Relaxed structures from a DFT study of these cases:
- (benzene)(1,3-cyclohexadiene)ruthenium adsorbed on a full inhibitor layer of acetic acid (bound by AcOH → C2H3O2* + ½ H2; 7.6 per nm²) on bare Ru(0001)
- the reaction [C2H3O2]* + Ru(C6H6)(chd) → [C2H3O2]Ru(C6H6)* + chd (Ru(C6H6)(chd) = (benzene)(1,3-cyclohexadiene)ruthenium) at a full inhibitor layer of acetic acid (bound by AcOH → C2H3O2* + ½ H2; 7.6 per nm²) on bare Ru(0001)
- the reaction Ru(C6H6)(chd) → Ru(chd)* + C6H6* (Ru(C6H6)(chd) = (benzene)(1,3-cyclohexadiene)ruthenium) at a full inhibitor layer of acetic acid (bound by AcOH → C2H3O2* + ½ H2; 7.6 per nm²) on bare Ru(0001)
- the reaction Ru(C6H6)(chd) → C12H13Ru* + H* (by C-H scission; Ru(C6H6)(chd) = (benzene)(1,3-cyclohexadiene)ruthenium) at a full inhibitor layer of acetic acid (bound by AcOH → C2H3O2* + ½ H2; 7.6 per nm²) on bare Ru(0001)
- (benzene)(1,3-cyclohexadiene)ruthenium adsorbed on a full inhibitor layer of acetic acid (bound by AcOH → C2H3O2* + ½ H2; 7.6 per nm²), less one molecule per cell, on bare Ru(0001)
- the reaction Ru(C6H6)(chd) → C12H13Ru* + H* (by C-H scission; Ru(C6H6)(chd) = (benzene)(1,3-cyclohexadiene)ruthenium) at a full inhibitor layer of acetic acid (bound by AcOH → C2H3O2* + ½ H2; 7.6 per nm²), less one molecule per cell, on bare Ru(0001)
- the reaction [C2H3O2]* + Ru(C6H6)(chd) → [C2H3O2]Ru(C6H6)* + chd (Ru(C6H6)(chd) = (benzene)(1,3-cyclohexadiene)ruthenium) at a full inhibitor layer of acetic acid (bound by AcOH → C2H3O2* + ½ H2; 7.6 per nm²), less one molecule per cell, on bare Ru(0001)
- the reaction Ru(C6H6)(chd) → Ru(chd)* + C6H6* (Ru(C6H6)(chd) = (benzene)(1,3-cyclohexadiene)ruthenium) at a full inhibitor layer of acetic acid (bound by AcOH → C2H3O2* + ½ H2; 7.6 per nm²), less one molecule per cell, on bare Ru(0001)

They can include metastable forms and reference structures, such as a clean host or a free molecule. Learned potentials proposed many of the starting structures, and made any amorphous part.

A slab (C36H50O24Ru101), relaxed in r2SCAN+rVV10 with the first 50 atoms held:
211
Lattice="13.485 0 0 -6.7425 11.6784 0 0 0 30" pbc="T T F"
Ru 0 1.557 6
Ru 2.697 1.557 6
Ru 5.394 1.557 6
Ru 8.091 1.557 6
Ru 10.788 1.557 6
Ru -1.349 3.893 6
Ru 1.348 3.893 6
Ru 4.045 3.893 6
Ru 6.742 3.893 6
Ru 9.439 3.893 6
Ru -2.697 6.229 6
Ru 0 6.229 6
Ru 2.697 6.229 6
Ru 5.394 6.229 6
Ru 8.091 6.229 6
Ru -4.046 8.564 6
Ru -1.349 8.564 6
Ru 1.348 8.564 6
Ru 4.045 8.564 6
Ru 6.742 8.564 6
Ru -5.394 10.9 6
Ru -2.697 10.9 6
Ru 0 10.9 6
Ru 2.697 10.9 6
Ru 5.394 10.9 6
Ru 1.348 0.779 8.126
Ru 4.045 0.779 8.126
Ru 6.742 0.779 8.126
Ru 9.439 0.779 8.126
Ru 12.136 0.779 8.126
Ru 0 3.114 8.126
Ru 2.697 3.114 8.126
Ru 5.394 3.114 8.126
Ru 8.091 3.114 8.126
Ru 10.788 3.114 8.126
Ru -1.349 5.45 8.126
Ru 1.348 5.45 8.126
Ru 4.045 5.45 8.126
Ru 6.742 5.45 8.126
Ru 9.439 5.45 8.126
Ru -2.697 7.786 8.126
Ru 0 7.786 8.126
Ru 2.697 7.786 8.126
Ru 5.394 7.786 8.126
Ru 8.091 7.786 8.126
Ru -4.046 10.121 8.126
Ru -1.349 10.121 8.126
Ru 1.348 10.121 8.126
Ru 4.045 10.121 8.126
Ru 6.742 10.121 8.126
Ru 0.003 1.561 10.249
Ru 4.05 3.888 10.246
Ru 2.687 6.224 10.241
Ru 5.389 6.224 10.245
Ru 4.045 8.57 10.243
Ru 2.701 1.552 10.255
Ru 5.4 1.555 10.258
Ru 8.09 1.556 10.256
Ru 10.793 1.561 10.261
Ru -1.348 3.893 10.257
Ru 1.351 3.896 10.253
Ru 6.748 3.893 10.26
Ru 9.442 3.888 10.267
Ru -2.704 6.229 10.251
Ru -0.004 6.231 10.251
Ru 8.092 6.222 10.253
Ru -4.044 8.559 10.254
Ru -1.35 8.567 10.257
Ru 1.349 8.567 10.25
Ru 6.748 8.566 10.251
Ru -5.402 10.895 10.26
Ru -2.696 10.898 10.26
Ru -0.005 10.898 10.26
Ru 2.696 10.904 10.257
Ru 5.399 10.907 10.251
Ru 5.392 7.781 12.233
Ru 1.353 0.75 12.286
Ru 4.074 0.792 12.298
Ru 6.776 0.751 12.3
Ru 9.485 0.795 12.304
Ru 12.143 0.779 12.291
Ru 0.038 3.113 12.295
Ru 2.68 3.119 12.287
Ru 5.395 3.09 12.293
Ru 8.098 3.123 12.302
Ru 10.823 3.14 12.311
Ru -1.37 5.446 12.284
Ru 4.038 5.444 12.266
Ru 9.4 5.442 12.308
Ru 1.335 5.481 12.293
Ru 6.684 5.471 12.301
Ru -2.693 7.795 12.296
Ru 0.023 7.774 12.287
Ru 2.733 7.801 12.277
Ru 8.082 7.785 12.283
Ru -4.064 10.144 12.299
Ru -1.367 10.095 12.308
Ru 1.337 10.134 12.294
Ru 4.046 10.103 12.281
Ru 6.726 10.076 12.306
O 1.401 0.58 14.344
O 12.015 0.753 14.339
O 2.508 3.144 14.35
O -1.451 5.337 14.338
O 4.11 5.456 14.31
O 0.182 7.644 14.343
O 7.951 7.851 14.337
O -2.631 7.953 14.347
O 6.958 0.572 14.358
O 9.77 0.846 14.371
O 4.229 0.943 14.369
O 5.341 2.891 14.358
O 0.266 3.101 14.358
O 8.13 3.305 14.354
O 11.014 3.343 14.399
O 9.141 5.314 14.373
O 6.344 5.605 14.401
O 1.298 5.701 14.36
O 3.003 7.922 14.354
O 6.656 9.685 14.394
O -1.482 9.886 14.373
O 4.023 9.912 14.356
O 1.283 10.28 14.366
O -4.165 10.355 14.386
C 10.904 0.82 14.928
C 4.847 1.885 14.934
C 1.389 3.11 14.929
C -1.933 4.345 14.944
C 8.559 4.341 14.93
C 5.202 5.484 14.932
C 0.8 6.711 14.923
C 7.273 8.723 14.935
C -2.079 8.924 14.931
C 3.556 8.898 14.932
C -4.741 11.329 14.943
C 0.79 11.289 14.938
C 10.939 0.855 16.428
C 5.018 1.803 16.425
C 1.399 3.12 16.429
C -1.861 4.408 16.443
C 8.38 4.384 16.422
C 5.102 5.356 16.421
C 0.94 6.824 16.414
C 7.159 8.555 16.427
C 3.701 8.815 16.427
C -2.114 8.913 16.433
C 0.873 11.341 16.436
C -4.736 11.404 16.443
H 6.412 7.785 16.62
H 2.717 0.496 16.742
H 5.993 2.206 16.695
H 7.36 4.094 16.657
H 5.211 4.302 16.67
H -0.816 4.488 16.732
H 1.845 6.318 16.747
H 3.889 7.787 16.731
H 0.974 7.875 16.694
H 1.018 0.023 16.792
H 7.605 0.694 16.777
H 4.94 0.769 16.755
H 11.888 1.269 16.765
H 10.101 1.435 16.812
H 0.522 2.607 16.821
H 2.305 2.657 16.805
H 1.392 4.158 16.764
H -2.377 5.309 16.78
H 8.592 5.378 16.81
H 4.12 5.67 16.765
H 8.108 8.204 16.83
H -2.947 8.305 16.782
H -1.183 8.474 16.796
H 4.507 9.461 16.764
H -2.191 9.93 16.815
H 1.78 10.85 16.775
H 4.109 11.513 16.804
H 4.252 2.399 16.925
H 11.192 3.528 16.907
H 9.045 3.655 16.884
H 5.89 5.899 16.937
H 0.074 6.368 16.897
H 2.769 9.129 16.897
H 6.845 9.476 16.909
H -4.438 10.459 16.887
H 0.013 10.814 16.854
H 1.472 5.237 19.263
H 2.76 3.093 19.386
C 3.285 4.04 19.432
C 2.547 5.251 19.38
C 3.246 6.482 19.503
H 2.691 7.412 19.508
C 4.689 4.051 19.599
H 5.232 3.116 19.669
C 4.649 6.507 19.669
C 5.365 5.286 19.774
H 5.162 7.453 19.791
H 6.435 5.298 19.942
Ru 3.727 5.215 21.253
H 3.065 2.794 22.546
H 2.943 7.515 22.697
H 0.893 3.947 22.801
C 3.028 3.857 22.777
H 0.833 6.246 22.893
C 2.962 6.439 22.86
C 4.27 4.457 23.167
C 4.234 5.88 23.211
H 5.193 3.906 23.307
C 1.727 4.329 23.395
H 5.128 6.468 23.387
C 1.691 5.861 23.45
H 1.613 3.897 24.398
H 1.569 6.213 24.483

A slab (C36H50O24Ru101), relaxed in r2SCAN+rVV10 with the first 50 atoms held:
211
Lattice="13.485 0 0 -6.7425 11.6784 0 0 0 30" pbc="T T F"
Ru 0 1.557 6
Ru 2.697 1.557 6
Ru 5.394 1.557 6
Ru 8.091 1.557 6
Ru 10.788 1.557 6
Ru -1.349 3.893 6
Ru 1.348 3.893 6
Ru 4.045 3.893 6
Ru 6.742 3.893 6
Ru 9.439 3.893 6
Ru -2.697 6.229 6
Ru 0 6.229 6
Ru 2.697 6.229 6
Ru 5.394 6.229 6
Ru 8.091 6.229 6
Ru -4.046 8.564 6
Ru -1.349 8.564 6
Ru 1.348 8.564 6
Ru 4.045 8.564 6
Ru 6.742 8.564 6
Ru -5.394 10.9 6
Ru -2.697 10.9 6
Ru 0 10.9 6
Ru 2.697 10.9 6
Ru 5.394 10.9 6
Ru 1.348 0.779 8.126
Ru 4.045 0.779 8.126
Ru 6.742 0.779 8.126
Ru 9.439 0.779 8.126
Ru 12.136 0.779 8.126
Ru 0 3.114 8.126
Ru 2.697 3.114 8.126
Ru 5.394 3.114 8.126
Ru 8.091 3.114 8.126
Ru 10.788 3.114 8.126
Ru -1.349 5.45 8.126
Ru 1.348 5.45 8.126
Ru 4.045 5.45 8.126
Ru 6.742 5.45 8.126
Ru 9.439 5.45 8.126
Ru -2.697 7.786 8.126
Ru 0 7.786 8.126
Ru 2.697 7.786 8.126
Ru 5.394 7.786 8.126
Ru 8.091 7.786 8.126
Ru -4.046 10.121 8.126
Ru -1.349 10.121 8.126
Ru 1.348 10.121 8.126
Ru 4.045 10.121 8.126
Ru 6.742 10.121 8.126
Ru 0.004 1.561 10.248
Ru 4.049 3.888 10.247
Ru 2.687 6.224 10.241
Ru 5.389 6.223 10.246
Ru 4.045 8.57 10.243
Ru 2.701 1.552 10.255
Ru 5.4 1.555 10.258
Ru 8.09 1.556 10.256
Ru 10.793 1.562 10.26
Ru -1.348 3.893 10.257
Ru 1.351 3.896 10.253
Ru 6.748 3.894 10.26
Ru 9.442 3.888 10.267
Ru -2.704 6.229 10.252
Ru -0.004 6.231 10.252
Ru 8.092 6.222 10.253
Ru -4.044 8.559 10.254
Ru -1.35 8.567 10.257
Ru 1.349 8.567 10.251
Ru 6.748 8.566 10.25
Ru -5.402 10.895 10.259
Ru -2.695 10.898 10.26
Ru -0.005 10.898 10.26
Ru 2.696 10.904 10.257
Ru 5.399 10.907 10.251
Ru 5.392 7.782 12.234
Ru 1.353 0.75 12.287
Ru 4.074 0.792 12.296
Ru 6.776 0.752 12.3
Ru 9.485 0.796 12.305
Ru 12.142 0.779 12.29
Ru 0.037 3.113 12.293
Ru 2.679 3.119 12.289
Ru 5.394 3.091 12.292
Ru 8.098 3.122 12.301
Ru 10.823 3.14 12.31
Ru -1.37 5.446 12.284
Ru 4.038 5.445 12.269
Ru 9.4 5.442 12.308
Ru 1.335 5.481 12.293
Ru 6.685 5.472 12.302
Ru -2.693 7.795 12.297
Ru 0.023 7.774 12.289
Ru 2.733 7.801 12.277
Ru 8.082 7.786 12.284
Ru -4.064 10.144 12.298
Ru -1.366 10.095 12.308
Ru 1.337 10.135 12.295
Ru 4.046 10.103 12.281
Ru 6.726 10.077 12.304
O 1.403 0.577 14.346
O 12.016 0.754 14.337
O -1.452 5.337 14.338
O 4.112 5.459 14.318
O 0.183 7.641 14.345
O 7.948 7.855 14.339
O -2.63 7.954 14.347
O 6.958 0.575 14.359
O 9.772 0.848 14.373
O 4.227 0.942 14.365
O 5.335 2.893 14.355
O 0.261 3.098 14.353
O 2.501 3.141 14.353
O 8.13 3.303 14.353
O 11.012 3.343 14.399
O 9.141 5.313 14.374
O 6.347 5.606 14.407
O 1.298 5.697 14.358
O 3 7.924 14.354
O 6.656 9.692 14.388
O -1.48 9.887 14.374
O 4.021 9.913 14.356
O 1.282 10.283 14.368
O -4.162 10.353 14.383
C 10.906 0.824 14.928
C 4.843 1.885 14.929
C 1.381 3.101 14.929
C -1.936 4.346 14.945
C 8.56 4.338 14.929
C 5.205 5.492 14.936
C 0.798 6.705 14.924
C 7.269 8.729 14.933
C -2.078 8.924 14.932
C 3.547 8.902 14.932
C -4.736 11.327 14.943
C 0.792 11.295 14.938
C 10.95 0.865 16.428
C 5.025 1.8 16.418
C 1.381 3.09 16.429
C -1.87 4.413 16.443
C 8.373 4.377 16.42
C 5.105 5.38 16.431
C 0.933 6.808 16.416
C 7.142 8.567 16.424
C 3.672 8.83 16.429
C -2.114 8.913 16.433
C -4.717 11.398 16.443
C 0.888 11.35 16.436
H 7.348 4.092 16.641
H 6.367 7.824 16.611
H 2.77 0.458 16.738
H 4.988 0.763 16.744
H 5.989 2.236 16.673
H 5.218 4.329 16.692
H -0.825 4.477 16.739
H 1.831 6.292 16.75
H 3.839 7.802 16.743
H 0.974 7.856 16.705
H 1.053 0.054 16.804
H 7.558 0.7 16.78
H 11.884 1.319 16.754
H 10.092 1.41 16.819
H 0.483 2.607 16.809
H 2.262 2.583 16.807
H 1.412 4.121 16.783
H -2.374 5.322 16.775
H 8.587 5.37 16.814
H 4.12 5.699 16.764
H 8.076 8.184 16.835
H -2.96 8.322 16.781
H -1.194 8.452 16.796
H 4.483 9.465 16.772
H -2.17 9.93 16.817
H 1.832 10.922 16.761
H 4.171 11.522 16.807
H 4.245 2.365 16.931
H 11.168 3.541 16.908
H 9.028 3.643 16.889
H 5.89 5.937 16.937
H 0.062 6.355 16.894
H 2.739 9.162 16.884
H 6.853 9.498 16.903
H -4.45 10.441 16.88
H 0.072 10.764 16.865
H 3.638 3.964 18.258
H 6.767 2.484 18.733
H 6.798 4.964 18.911
H 1.554 5.239 19.163
H 3.04 6.17 19.165
C 3.348 4.055 19.299
H 3.034 1.855 19.502
C 2.551 5.304 19.622
C 6.696 2.955 19.705
C 6.719 4.365 19.809
C 3.055 2.829 19.98
H 6.471 1.084 20.784
Ru 4.856 3.632 20.783
C 6.515 2.162 20.868
C 6.579 4.999 21.065
C 2.442 5.481 21.141
H 6.575 6.077 21.14
C 2.92 2.978 21.389
H 1.391 5.56 21.452
H 2.924 6.411 21.453
C 3.109 4.321 21.852
H 2.795 2.125 22.046
C 6.433 2.783 22.139
C 6.426 4.191 22.227
H 3.203 4.443 22.929
H 6.297 2.184 23.031
H 6.274 4.664 23.188

A slab (C24H36O24Ru100), relaxed in r2SCAN+rVV10 with the first 50 atoms held:
184
Lattice="13.485 0 0 -6.7425 11.6784 0 0 0 25" pbc="T T F"
Ru 0 1.557 6
Ru 2.697 1.557 6
Ru 5.394 1.557 6
Ru 8.091 1.557 6
Ru 10.788 1.557 6
Ru -1.349 3.893 6
Ru 1.348 3.893 6
Ru 4.045 3.893 6
Ru 6.742 3.893 6
Ru 9.439 3.893 6
Ru -2.697 6.229 6
Ru 0 6.229 6
Ru 2.697 6.229 6
Ru 5.394 6.229 6
Ru 8.091 6.229 6
Ru -4.046 8.564 6
Ru -1.349 8.564 6
Ru 1.348 8.564 6
Ru 4.045 8.564 6
Ru 6.742 8.564 6
Ru -5.394 10.9 6
Ru -2.697 10.9 6
Ru 0 10.9 6
Ru 2.697 10.9 6
Ru 5.394 10.9 6
Ru 1.348 0.779 8.126
Ru 4.045 0.779 8.126
Ru 6.742 0.779 8.126
Ru 9.439 0.779 8.126
Ru 12.136 0.779 8.126
Ru 0 3.114 8.126
Ru 2.697 3.114 8.126
Ru 5.394 3.114 8.126
Ru 8.091 3.114 8.126
Ru 10.788 3.114 8.126
Ru -1.349 5.45 8.126
Ru 1.348 5.45 8.126
Ru 4.045 5.45 8.126
Ru 6.742 5.45 8.126
Ru 9.439 5.45 8.126
Ru -2.697 7.786 8.126
Ru 0 7.786 8.126
Ru 2.697 7.786 8.126
Ru 5.394 7.786 8.126
Ru 8.091 7.786 8.126
Ru -4.046 10.121 8.126
Ru -1.349 10.121 8.126
Ru 1.348 10.121 8.126
Ru 4.045 10.121 8.126
Ru 6.742 10.121 8.126
Ru 0.004 1.562 10.247
Ru 4.05 3.891 10.249
Ru -2.706 6.229 10.249
Ru 2.69 6.225 10.245
Ru 5.388 6.226 10.248
Ru 4.047 8.569 10.248
Ru 5.394 10.905 10.246
Ru 2.701 1.553 10.258
Ru 5.397 1.555 10.26
Ru 8.09 1.554 10.254
Ru 10.793 1.558 10.259
Ru -1.347 3.891 10.254
Ru 1.35 3.896 10.253
Ru 6.747 3.895 10.258
Ru 9.44 3.886 10.263
Ru -0.002 6.231 10.251
Ru 8.089 6.231 10.26
Ru -4.049 8.556 10.256
Ru -1.348 8.567 10.256
Ru 1.353 8.566 10.253
Ru 6.75 8.561 10.251
Ru -5.397 10.897 10.25
Ru -2.699 10.897 10.262
Ru -0.005 10.899 10.257
Ru 2.699 10.902 10.258
Ru 5.408 7.795 12.246
Ru 1.35 0.746 12.289
Ru 4.067 0.79 12.306
Ru 6.77 0.753 12.299
Ru 9.483 0.793 12.306
Ru 12.142 0.768 12.286
Ru 0.036 3.11 12.293
Ru 2.677 3.123 12.289
Ru 5.391 3.09 12.294
Ru 8.094 3.114 12.294
Ru 10.823 3.138 12.306
Ru -1.369 5.442 12.28
Ru 4.042 5.449 12.282
Ru 9.402 5.425 12.306
Ru 1.338 5.48 12.294
Ru 6.685 5.471 12.305
Ru -2.678 7.794 12.291
Ru 0.026 7.774 12.29
Ru 2.737 7.805 12.284
Ru 8.082 7.79 12.326
Ru -4.081 10.136 12.295
Ru -1.371 10.098 12.307
Ru 1.332 10.14 12.293
Ru 4.056 10.097 12.297
Ru 6.727 10.104 12.257
O 12.011 0.725 14.336
O 5.31 2.901 14.345
O 2.491 3.137 14.35
O 8.112 3.255 14.334
O -1.451 5.323 14.327
O 4.141 5.494 14.337
O 0.18 7.633 14.342
O 8.281 7.685 14.307
O -2.559 7.932 14.322
O 1.345 0.524 14.36
O 6.926 0.588 14.354
O 9.767 0.857 14.371
O 4.193 0.953 14.378
O 0.253 3.08 14.352
O 11.024 3.326 14.386
O 9.164 5.236 14.359
O 6.378 5.58 14.388
O 1.291 5.686 14.355
O 2.935 7.957 14.358
O -1.512 9.914 14.365
O 3.974 9.935 14.384
O -4.263 10.278 14.37
O 1.246 10.295 14.36
H 6.555 9.71 14.703
H 5.715 8.161 14.752
C 10.9 0.832 14.927
C 4.784 1.918 14.936
C 1.373 3.076 14.929
C -1.945 4.339 14.936
C 8.556 4.283 14.921
C 5.242 5.539 14.945
C 0.773 6.685 14.924
C -2.082 8.93 14.924
C 0.735 11.295 14.937
C 3.42 8.957 14.954
C -4.847 11.233 14.952
C 6.434 8.788 15.29
C 7.72 8.022 15.409
H 6.034 9.051 16.266
C 10.953 0.926 16.423
C 4.875 1.922 16.433
C 1.387 3.006 16.427
C 8.356 4.343 16.404
C -1.913 4.425 16.432
C 5.189 5.591 16.445
C 0.85 6.748 16.421
C -2.197 8.926 16.417
C -4.932 11.19 16.45
C 0.793 11.319 16.435
O 8.172 7.733 16.519
C 3.372 8.932 16.454
H 7.345 4.01 16.623
H 11.865 1.439 16.719
H 2.105 2.256 16.747
H 5.864 2.271 16.725
H -2.419 5.342 16.738
H -3.139 8.454 16.697
H 0.924 0.048 16.784
H 7.134 0.569 16.824
H 4.694 0.928 16.837
H 10.073 1.44 16.805
H 4.14 2.621 16.833
H 0.404 2.75 16.811
H 1.702 3.973 16.824
H -0.875 4.48 16.751
H 5.387 4.594 16.836
H 8.519 5.354 16.773
H 4.191 5.885 16.765
H -0.007 6.227 16.845
H 1.765 6.273 16.77
H 5.952 6.265 16.836
H 0.81 7.782 16.751
H 3.643 7.942 16.815
H -1.377 8.332 16.827
H 2.353 9.138 16.774
H -2.13 9.94 16.807
H -4.945 10.159 16.801
H 0.223 10.474 16.827
H 1.828 11.214 16.752
H 4.241 11.599 16.843
H 2.693 0.004 16.862
H 9.036 3.642 16.889
H 11.107 3.564 16.899
H 4.037 9.673 16.885

A slab (C30H42O24Ru101), relaxed in r2SCAN+rVV10 with the first 50 atoms held:
197
Lattice="13.485 0 0 -6.7425 11.6784 0 0 0 30" pbc="T T F"
Ru 0 1.557 6
Ru 2.697 1.557 6
Ru 5.394 1.557 6
Ru 8.091 1.557 6
Ru 10.788 1.557 6
Ru -1.349 3.893 6
Ru 1.348 3.893 6
Ru 4.045 3.893 6
Ru 6.742 3.893 6
Ru 9.439 3.893 6
Ru -2.697 6.229 6
Ru 0 6.229 6
Ru 2.697 6.229 6
Ru 5.394 6.229 6
Ru 8.091 6.229 6
Ru -4.046 8.564 6
Ru -1.349 8.564 6
Ru 1.348 8.564 6
Ru 4.045 8.564 6
Ru 6.742 8.564 6
Ru -5.394 10.9 6
Ru -2.697 10.9 6
Ru 0 10.9 6
Ru 2.697 10.9 6
Ru 5.394 10.9 6
Ru 1.348 0.779 8.126
Ru 4.045 0.779 8.126
Ru 6.742 0.779 8.126
Ru 9.439 0.779 8.126
Ru 12.136 0.779 8.126
Ru 0 3.114 8.126
Ru 2.697 3.114 8.126
Ru 5.394 3.114 8.126
Ru 8.091 3.114 8.126
Ru 10.788 3.114 8.126
Ru -1.349 5.45 8.126
Ru 1.348 5.45 8.126
Ru 4.045 5.45 8.126
Ru 6.742 5.45 8.126
Ru 9.439 5.45 8.126
Ru -2.697 7.786 8.126
Ru 0 7.786 8.126
Ru 2.697 7.786 8.126
Ru 5.394 7.786 8.126
Ru 8.091 7.786 8.126
Ru -4.046 10.121 8.126
Ru -1.349 10.121 8.126
Ru 1.348 10.121 8.126
Ru 4.045 10.121 8.126
Ru 6.742 10.121 8.126
Ru 0.004 1.561 10.248
Ru 4.051 3.888 10.247
Ru 2.688 6.225 10.242
Ru 5.392 6.227 10.245
Ru 4.048 8.567 10.247
Ru 6.743 8.564 10.246
Ru -5.394 10.897 10.244
Ru 5.395 10.906 10.245
Ru 2.701 1.553 10.256
Ru 5.399 1.554 10.259
Ru 8.092 1.556 10.258
Ru 10.793 1.559 10.261
Ru -1.348 3.891 10.257
Ru 1.351 3.895 10.253
Ru 6.747 3.895 10.265
Ru 9.44 3.887 10.269
Ru -2.707 6.228 10.254
Ru -0.003 6.23 10.252
Ru 8.087 6.225 10.265
Ru -4.045 8.555 10.255
Ru -1.348 8.565 10.257
Ru 1.353 8.567 10.254
Ru -2.697 10.896 10.259
Ru -0.002 10.898 10.258
Ru 2.701 10.902 10.26
Ru 5.409 7.799 12.244
Ru 1.35 0.741 12.29
Ru 6.774 0.75 12.298
Ru 4.066 0.785 12.3
Ru 9.486 0.79 12.307
Ru 12.144 0.77 12.288
Ru 0.036 3.109 12.292
Ru 2.679 3.118 12.288
Ru 5.39 3.085 12.297
Ru 8.095 3.115 12.307
Ru 10.821 3.139 12.31
Ru -1.37 5.444 12.283
Ru 4.04 5.449 12.268
Ru 9.399 5.432 12.312
Ru 1.337 5.478 12.292
Ru 6.68 5.472 12.319
Ru -2.679 7.796 12.298
Ru 0.028 7.773 12.29
Ru 2.739 7.802 12.282
Ru 8.071 7.797 12.3
Ru -4.078 10.131 12.292
Ru -1.366 10.099 12.302
Ru 1.341 10.136 12.298
Ru 4.071 10.091 12.299
Ru 6.724 10.105 12.251
O 12.018 0.725 14.347
O -1.45 5.325 14.337
O 4.089 5.448 14.313
O 0.194 7.632 14.349
O 8.217 7.75 14.313
O -2.555 7.953 14.348
O 1.341 0.506 14.372
O 6.947 0.581 14.353
O 9.774 0.839 14.377
O 4.194 0.921 14.373
O 5.309 2.87 14.359
O 0.254 3.071 14.356
O 2.494 3.115 14.356
O 8.118 3.264 14.37
O 11.019 3.329 14.399
O 9.144 5.268 14.387
O 6.323 5.562 14.445
O 1.291 5.677 14.359
O 2.965 7.939 14.36
O -1.481 9.924 14.359
O 4.095 9.871 14.399
O -4.265 10.258 14.374
O 1.291 10.299 14.378
C 10.906 0.817 14.934
C 4.802 1.871 14.936
C 1.375 3.051 14.93
C -1.928 4.332 14.943
C 8.561 4.297 14.94
C 0.782 6.679 14.926
C -2.031 8.937 14.93
C 0.787 11.31 14.94
C 5.169 5.446 14.953
C 3.515 8.901 14.959
C -4.843 11.216 14.953
H 5.784 7.921 15.379
H 6.542 9.491 15.43
C 7.891 7.838 15.504
C 6.586 8.485 15.855
C 10.945 0.888 16.434
C 4.942 1.815 16.432
C 1.381 2.961 16.429
C -1.837 4.388 16.441
C 8.369 4.351 16.43
C 5.036 5.33 16.447
C 0.863 6.745 16.425
O 8.676 7.428 16.422
C -2.032 8.94 16.431
C 0.87 11.385 16.437
C 3.509 8.844 16.462
C -4.894 11.184 16.457
H 7.529 5.073 16.62
H 5.919 2.204 16.711
H -0.787 4.327 16.72
H 3.982 5.337 16.718
H 0.934 7.782 16.742
H 2.66 0.124 16.843
H 7.496 0.735 16.767
H 4.835 0.791 16.784
H 11.878 1.347 16.753
H 10.088 1.448 16.807
H 2.208 2.34 16.758
H 0.444 2.542 16.788
H 8.076 3.384 16.83
H 1.517 3.962 16.843
H 5.482 4.39 16.769
H -2.223 5.352 16.784
H 1.726 6.185 16.781
H 3.685 7.822 16.795
H -2.751 8.216 16.806
H -1.028 8.681 16.772
H 2.524 9.142 16.817
H -2.266 9.942 16.793
H -4.759 10.166 16.82
H 1.827 11.001 16.777
H -5.839 11.601 16.805
H 4.16 11.555 16.838
H 4.182 2.445 16.894
H 11.109 3.569 16.91
H 9.301 4.691 16.916
H -0.047 6.322 16.85
H 6.431 8.518 16.933
H 4.26 9.508 16.881
H 0.072 10.776 16.868
H 5.575 6.134 16.955
Ru 8.36 6.242 18.048
H -4.721 8.807 19.303
H 6.406 7.998 19.44
C 8.575 7.763 19.527
C 7.224 7.3 19.574
H 5.966 5.528 19.707
C 6.978 5.916 19.725
C -3.807 6.889 19.745
H -2.793 7.268 19.73
C 8.08 5.024 19.838
H 7.899 3.956 19.87
H 10.237 4.801 19.929
C 9.418 5.507 19.86
